Relaxed surfaces of SbInSe (Pnma)

Miller indices refer to the conventional cell with roughly a = 16.4 Å, b = 4.1 Å, c = 5.2 Å. A slab's termination, or an adsorbate's site, needn't be the most stable one. Unless it was free, the lattice is the bulk crystal's, which may come from another functional.

A (001) slab (12 In, 12 Sb and 12 Se atoms), relaxed in r2SCAN+rVV10:
36
Lattice="4.1563 0 0 0 16.9105 0 0 0 31.7164" pbc="T T F"
Se 3.117 14.36 7.089
In 1.039 13.932 8.582
Sb 3.117 0.222 8.719
Se 1.039 11.433 9.471
Sb 1.039 16.101 10.415
In 3.117 2.134 10.881
In 3.117 11.391 11.123
Sb 1.039 7.977 11.271
Se 1.039 3.313 12.115
Se 3.117 13.86 12.12
Sb 3.117 9.17 12.858
In 1.039 5.782 12.994
Sb 3.117 0.684 13.75
In 1.039 14.011 13.764
Se 3.117 5.568 14.663
Se 1.039 11.534 14.706
In 3.117 3.009 15.331
Sb 1.039 16.378 15.292
Sb 1.039 7.923 16.424
In 3.117 11.465 16.385
Se 1.039 3.079 17.01
Se 3.117 14.023 17.053
In 1.039 5.556 17.952
Sb 3.117 9.139 17.966
In 1.039 14.238 18.722
Sb 3.117 0.715 18.858
Se 3.117 5.405 19.597
Se 1.039 11.768 19.602
Sb 1.039 16.432 20.445
In 3.117 2.936 20.594
In 3.117 10.589 20.835
Sb 1.039 7.646 21.302
Se 1.039 2.978 22.245
Sb 3.117 8.677 22.998
In 1.039 5.477 23.135
Se 3.117 5.905 24.627

A (101) slab (12 In, 12 Sb and 12 Se atoms), relaxed in r2SCAN+rVV10:
36
Lattice="4.1563 0 0 0 17.6447 0 0 0 30.3183" pbc="T T F"
Se 1.039 12.131 7.047
In 3.117 12.737 8.444
Se 3.117 15.431 8.714
Sb 1.039 9.683 9.465
Sb 3.117 1.628 9.56
In 1.039 15.837 10.274
Sb 3.117 11.141 10.816
In 3.117 3.884 11.177
Sb 1.039 0.793 11.368
Se 1.039 5.323 11.843
In 1.039 8.112 11.842
Se 1.039 13.815 11.965
Se 3.117 8.154 13.574
In 3.117 14.205 13.586
Se 3.117 16.882 13.7
Sb 3.117 3.292 14.283
Sb 1.039 10.929 14.532
In 3.117 6.012 15.037
In 1.039 17.385 15.282
Sb 3.117 12.467 15.787
Sb 1.039 2.46 16.035
Se 1.039 6.515 16.618
In 1.039 9.191 16.732
Se 1.039 15.243 16.744
Se 3.117 9.582 18.353
Se 3.117 0.429 18.475
In 3.117 15.284 18.476
Sb 3.117 4.958 18.951
In 1.039 1.868 19.141
Sb 1.039 12.256 19.503
In 3.117 7.56 20.044
Sb 1.039 4.123 20.758
Sb 3.117 13.713 20.853
Se 1.039 7.966 21.604
In 1.039 10.659 21.874
Se 3.117 11.265 23.271

A (201) slab (12 In, 12 Sb and 12 Se atoms), relaxed in r2SCAN+rVV10 with the first 14 atoms held:
36
Lattice="4.1563 0 0 0 19.6838 0 0 0 27.0381" pbc="T T F"
Sb 3.117 14.606 11.213
Se 1.039 17.679 11.497
Sb 3.117 5.205 11.953
In 3.117 8.012 12.076
Se 3.117 1.315 12.451
In 1.039 11.583 12.88
In 3.117 18.413 13.014
Se 1.039 8.996 13.443
In 1.039 2.3 13.818
Sb 1.039 5.107 13.941
Se 3.117 12.317 14.397
Sb 1.039 15.389 14.681
Sb 3.117 17.184 15.541
Se 1.039 0.573 15.825
Se 1.039 14.87 7.252
Sb 3.117 2.694 7.75
Se 3.117 18.344 8.028
In 1.039 9.97 8.372
In 3.117 15.669 8.524
In 3.117 5.35 8.59
Se 1.039 6.833 9.036
In 1.039 19.239 9.356
Sb 1.039 2.361 9.711
Se 3.117 9.842 10.265
Sb 1.039 12.835 10.39
Sb 3.117 8.068 16.125
In 3.117 10.846 16.528
Se 3.117 3.61 16.946
In 1.039 5.177 17.133
In 1.039 14.298 17.328
In 3.117 0.964 17.421
Se 1.039 11.677 17.939
Sb 1.039 7.752 18.108
Sb 1.039 17.686 18.423
Se 3.117 15.098 18.76
Sb 3.117 19.168 19.77
